Relaxed crystal structures

Lu2BiGaO6 (Cmc21), relaxed in r2SCAN:
{"group": "Cmc2_1", "cell": {"a": 8.74, "b": 11.348, "c": 5.403}, "sites": [["Bi", "4a", 0, 0.1043, 0.25], ["Lu", "8b", 0.1921, 0.3913, 0.2854], ["Ga", "4a", 0, 0.6856, 0.3231], ["O", "8b", 0.1649, -0.0085, 0.0223], ["O", "4a", 0, 0.5448, 0.5004], ["O", "4a", 0, 0.6954, -0.0139], ["O", "8b", 0.1682, 0.755, 0.4764]]}

LaLu2BiO6 (Pmc21), relaxed in r2SCAN:
{"group": "Pmc2_1", "cell": {"a": 8.322, "b": 5.766, "c": 6.062}, "sites": [["La", "2a", 0, 0.2311, 0], ["Lu", "4c", 0.251, 0.2476, 0.449], ["Bi", "2b", 0.5, 0.2592, 0.916], ["O", "2a", 0, 0.3702, 0.397], ["O", "2b", 0.5, 0.1086, 0.4895], ["O", "4c", 0.1815, 0.0505, 0.7411], ["O", "4c", 0.3087, 0.4158, 0.1194]]}

NaBiHf2O6 (Pmc21), relaxed in r2SCAN:
{"group": "Pmc2_1", "cell": {"a": 8.146, "b": 5.586, "c": 5.712}, "sites": [["Na", "2a", 0, 0.2548, 0.985], ["Hf", "4c", 0.2387, 0.2449, 0.4643], ["Bi", "2b", 0.5, 0.2554, 0.9115], ["O", "2a", 0, 0.3286, 0.4335], ["O", "2b", 0.5, 0.1533, 0.5001], ["O", "4c", 0.2224, 0.0678, 0.7837], ["O", "4c", 0.3091, 0.4561, 0.1787]]}

TlBiHf2O6 (Pmc21), relaxed in r2SCAN:
{"group": "Pmc2_1", "cell": {"a": 8.286, "b": 5.826, "c": 5.929}, "sites": [["Tl", "2a", 0, 0.2339, 0.965], ["Hf", "4c", 0.2447, 0.2639, 0.4705], ["Bi", "2b", 0.5, 0.2005, 0.8891], ["O", "2a", 0, 0.2502, 0.49], ["O", "2b", 0.5, 0.2042, 0.516], ["O", "4c", 0.2715, 0.0186, 0.762], ["O", "4c", 0.2823, 0.5058, 0.237]]}

TlBiHf2O6 (R3), relaxed in r2SCAN:
{"group": "R3", "cell": {"a": 5.851, "c": 14.671}, "sites": [["Bi", "3a", 0, 0, 0.295], ["Tl", "3a", 0, 0, 0.7569], ["Hf", "3a", 0, 0, -0.0046], ["Hf", "3a", 0, 0, 0.5098], ["O", "9b", 0.4475, 0.0032, 0.2446], ["O", "9b", 0.5323, 0.0236, 0.734]]}

AgBiHf2O6 (Pmc21), relaxed in r2SCAN:
{"group": "Pmc2_1", "cell": {"a": 8.211, "b": 5.596, "c": 5.7}, "sites": [["Ag", "2a", 0, 0.2468, 0.978], ["Hf", "4c", 0.2389, 0.2495, 0.4667], ["Bi", "2b", 0.5, 0.2515, 0.9102], ["O", "2a", 0, 0.3264, 0.4375], ["O", "2b", 0.5, 0.158, 0.5059], ["O", "4c", 0.2306, 0.0678, 0.7906], ["O", "4c", 0.3114, 0.4623, 0.1897]]}

Pb2BiO2(PO4) (Cmc21), relaxed in r2SCAN:
{"group": "Cmc2_1", "cell": {"a": 9.171, "b": 12.062, "c": 5.718}, "sites": [["Bi", "4a", 0, 0.0943, 0.25], ["Pb", "8b", 0.1959, 0.3952, 0.2545], ["P", "4a", 0, 0.7084, 0.2845], ["O", "8b", 0.1497, -0.0114, -0.0017], ["O", "4a", 0, 0.5819, 0.3117], ["O", "4a", 0, 0.7445, 0.027], ["O", "8b", 0.138, 0.7568, 0.4088]]}
